Relaxed structures: Im-3m V(100) on Fm-3m Ca(100)

9 cells of V(100) on 5 of Ca(100), with [010] along [01-3]; the film is strained by −1.7% and −1.7% in the plane and +1.8% along its normal. The learned potential PET-MAD placed the film on the substrate, for up to three pairs of terminations. DFT then relaxed up to 6 Å on each side of the interface, with the rest of the substrate held and the rest of the film rigid, and the same atoms of each slab alone.

The interface (Ca25V72), relaxed in r2SCAN+rVV10:
97
Lattice="3.928 7.8559 0 -7.8559 3.928 0 0 0 38.4" pbc="T T F"
Ca -3.929 3.919 7.264
Ca -0.001 3.919 7.264
Ca -3.929 7.847 7.264
Ca -0.001 7.847 7.264
Ca -3.929 11.775 7.264
Ca -1.967 1.96 9.949
Ca -5.895 5.888 9.949
Ca -1.967 5.888 9.949
Ca 1.961 5.888 9.949
Ca -1.967 9.816 9.949
Ca 0 0 12.709
Ca -3.928 3.928 12.709
Ca 0 3.928 12.709
Ca -3.928 7.856 12.709
Ca 0 7.856 12.709
Ca -1.926 1.935 15.4
Ca -5.939 5.931 15.412
Ca -1.94 5.925 15.402
Ca -2.007 9.776 15.416
Ca 1.973 5.884 15.471
Ca -3.982 3.9 17.97
Ca -0.221 4.116 18.337
Ca -4.008 7.67 18.333
Ca 0.2 7.934 18.305
Ca -7.728 3.876 18.375
V -3.622 2.166 20.735
V -5.795 3.449 20.726
V -2.374 4.566 20.74
V -4.733 5.794 20.724
V 1.892 5.94 20.695
V -1.271 1.021 20.768
V -1.284 7.125 20.773
V -3.206 9.046 20.777
V 0.681 3.032 20.878
V -0.171 5.273 22.027
V 1.002 7.925 22.077
V -5.349 8.004 22.088
V -4.148 10.699 22.087
V -1.519 2.756 22.244
V -6.756 5.302 22.228
V -2.861 6.695 22.209
V -4.107 4.064 22.33
V -1.494 9.294 22.278
V 1.75 6.004 23.554
V -0.831 7.274 23.647
V -0.905 0.768 23.682
V 0.496 3.415 23.661
V -2.103 4.685 23.729
V -4.729 6.091 23.735
V -3.484 8.693 23.703
V -3.492 2.045 23.756
V -6.13 3.47 23.751
V -1.503 2.745 25.232
V -6.735 5.38 25.234
V -0.18 5.354 25.176
V -2.798 6.681 25.228
V -5.412 8.005 25.192
V 1.096 7.963 25.185
V -1.501 9.309 25.237
V -4.137 10.634 25.198
V -4.119 4.071 25.289
V -0.838 0.789 26.706
V -3.457 2.099 26.706
V -6.075 3.408 26.706
V 0.471 3.408 26.706
V -2.147 4.717 26.706
V -4.766 6.027 26.706
V 1.781 6.027 26.706
V -0.838 7.336 26.706
V -3.457 8.645 26.706
V -1.493 2.751 28.254
V -4.112 4.061 28.254
V -6.731 5.37 28.254
V -0.184 5.37 28.254
V -2.803 6.679 28.254
V -5.421 7.989 28.254
V 1.125 7.989 28.254
V -1.493 9.298 28.254
V -4.112 10.607 28.254
V -0.839 0.783 29.769
V -3.458 2.092 29.769
V -6.076 3.402 29.769
V 0.47 3.402 29.769
V -2.148 4.711 29.769
V -4.767 6.02 29.769
V 1.78 6.02 29.769
V -0.839 7.33 29.769
V -3.458 8.639 29.769
V -1.496 2.742 31.146
V -4.115 4.051 31.146
V -6.734 5.361 31.146
V -0.187 5.361 31.146
V -2.806 6.67 31.146
V -5.424 7.979 31.146
V 1.122 7.98 31.146
V -1.496 9.289 31.146
V -4.115 10.598 31.146

The strained slab of Im-3m V(100) alone (V72), relaxed in r2SCAN+rVV10:
72
Lattice="3.928 7.8559 0 -7.8559 3.928 0 0 0 24" pbc="T T F"
V -0.881 0.762 6.85
V -3.499 2.072 6.85
V -6.118 3.382 6.85
V 0.428 3.381 6.85
V -2.19 4.691 6.85
V -4.809 6.001 6.85
V 1.738 6 6.85
V -0.88 7.31 6.85
V -3.499 8.62 6.85
V -1.532 2.733 8.203
V -4.151 4.043 8.203
V -6.77 5.352 8.203
V -0.223 5.352 8.203
V -2.841 6.662 8.203
V -5.46 7.971 8.203
V 1.087 7.971 8.203
V -1.532 9.28 8.203
V -4.151 10.589 8.203
V -0.877 0.771 9.699
V -3.495 2.081 9.699
V -6.113 3.391 9.699
V 0.433 3.39 9.699
V -2.186 4.699 9.698
V -4.804 6.009 9.698
V 1.742 6.008 9.699
V -0.876 7.318 9.699
V -3.495 8.627 9.699
V -1.529 2.739 11.261
V -4.148 4.049 11.261
V -6.767 5.358 11.261
V -0.22 5.358 11.261
V -2.839 6.667 11.261
V -5.457 7.977 11.261
V 1.089 7.976 11.261
V -1.529 9.286 11.261
V -4.148 10.595 11.261
V -0.873 0.778 12.735
V -3.492 2.087 12.735
V -6.11 3.397 12.735
V 0.436 3.397 12.735
V -2.182 4.706 12.735
V -4.801 6.015 12.735
V 1.746 6.015 12.735
V -0.873 7.325 12.735
V -3.492 8.634 12.735
V -1.528 2.74 14.283
V -4.147 4.049 14.283
V -6.766 5.359 14.283
V -0.219 5.359 14.283
V -2.838 6.668 14.283
V -5.456 7.977 14.283
V 1.09 7.977 14.283
V -1.528 9.287 14.283
V -4.147 10.596 14.283
V -0.874 0.772 15.798
V -3.493 2.081 15.798
V -6.111 3.39 15.798
V 0.435 3.39 15.798
V -2.183 4.7 15.798
V -4.802 6.009 15.798
V 1.745 6.009 15.798
V -0.874 7.319 15.798
V -3.493 8.628 15.798
V -1.532 2.731 17.175
V -4.15 4.04 17.175
V -6.769 5.35 17.175
V -0.222 5.35 17.175
V -2.841 6.659 17.175
V -5.46 7.968 17.175
V 1.087 7.968 17.175
V -1.532 9.278 17.175
V -4.15 10.587 17.175
